Relaxed structures from a DFT study of these cases:
- the step along [3-31] on the (110) surface of WSi2; C11b structure, unreconstructed, one layer high, from the vicinal (3 2 -3) surface with terraces 5.7 Å wide
- the (3 2 -3) surface of WSi2; C11b structure, unreconstructed, vicinal to (110)

They can include metastable forms, forms that only their symmetry keeps from distorting, and reference structures, such as a clean host or a free molecule. Many lattices were held, and may come from another functional.

A slab (40 Si and 20 W atoms), relaxed in PBEsol:
60
Lattice="7.8418 0 0 1.9795 6.0858 0 0 0 28" pbc="T T F"
Si 8.375 4.533 5.987
Si 3.354 4.435 6.127
W 5.867 4.424 6.161
Si 5.237 0.405 6.836
Si 2.6 0.436 6.864
W 7.859 0.363 6.971
Si 1.321 2.508 7.539
Si 6.554 2.515 7.558
W 3.915 2.52 7.723
Si 2.623 4.607 8.542
Si 5.259 4.631 8.54
W 7.877 4.622 8.561
W 1.967 0.619 9.412
Si 4.581 0.63 9.361
Si 7.195 0.634 9.363
Si 3.275 2.721 10.191
W 5.888 2.729 10.206
Si 8.503 2.731 10.17
W 1.973 4.828 11.073
Si 4.586 4.833 11.058
Si 7.207 4.822 11.053
Si 1.31 0.841 11.896
W 3.926 0.843 11.907
Si 6.532 0.845 11.896
Si 2.621 2.943 12.739
Si 5.238 2.933 12.725
W 7.85 2.939 12.735
W 3.936 5.036 13.578
Si 6.548 5.041 13.582
Si 9.167 5.033 13.576
Si 3.274 1.045 14.418
W 5.886 1.05 14.422
Si 0.654 1.053 14.424
W 1.972 3.146 15.265
Si 7.2 3.143 15.261
Si 4.583 3.153 15.275
Si 3.289 5.241 16.104
W 5.896 5.243 16.093
Si 8.511 5.245 16.104
Si 2.614 1.264 16.947
Si 5.236 1.253 16.942
W 7.849 1.258 16.927
Si 1.319 3.354 17.83
W 3.933 3.357 17.794
Si 6.546 3.365 17.809
Si 2.626 5.452 18.637
Si 5.24 5.456 18.639
W 7.854 5.467 18.588
W 1.944 1.464 19.439
Si 4.563 1.455 19.46
Si 7.198 1.479 19.458
W 5.906 3.566 20.277
Si 3.267 3.571 20.442
Si 8.5 3.578 20.461
W 1.963 5.723 21.029
Si 7.222 5.65 21.136
Si 4.584 5.681 21.164
W 3.954 1.662 21.839
Si 6.468 1.651 21.873
Si 1.446 1.553 22.013

A slab (28 Si and 14 W atoms), relaxed in PBEsol:
42
Lattice="7.8418 0 0 1.9795 6.0858 0 0 0 22.9" pbc="T T F"
Si 2.497 4.737 5.958
Si 5.318 4.638 6.103
W 7.832 4.624 6.136
Si 4.567 0.638 6.839
Si 7.203 0.61 6.808
W 1.983 0.567 6.942
Si 3.286 2.714 7.512
Si 8.521 2.719 7.543
W 5.884 2.725 7.697
W 2 4.826 8.531
Si 4.588 4.812 8.517
Si 7.223 4.837 8.516
Si 1.317 0.841 9.339
Si 6.547 0.834 9.337
W 3.931 0.826 9.383
Si 2.626 2.94 10.155
Si 5.237 2.929 10.17
W 7.854 2.933 10.183
W 3.933 5.034 11.038
Si 6.549 5.033 11.031
Si 9.169 5.031 11.029
Si 0.652 1.055 11.871
Si 3.272 1.053 11.869
W 5.888 1.052 11.862
Si 7.195 3.146 12.745
W 1.967 3.152 12.717
Si 4.585 3.157 12.73
W 5.89 5.26 13.517
Si 8.504 5.245 13.561
Si 3.274 5.252 13.563
Si 2.599 1.249 14.384
Si 5.234 1.274 14.383
W 7.821 1.26 14.369
W 3.938 3.361 15.203
Si 1.301 3.367 15.357
Si 6.535 3.372 15.388
W 7.838 5.519 15.958
Si 5.254 5.448 16.061
Si 2.618 5.476 16.092
Si 4.504 1.447 16.797
W 1.99 1.462 16.764
Si 7.324 1.348 16.942
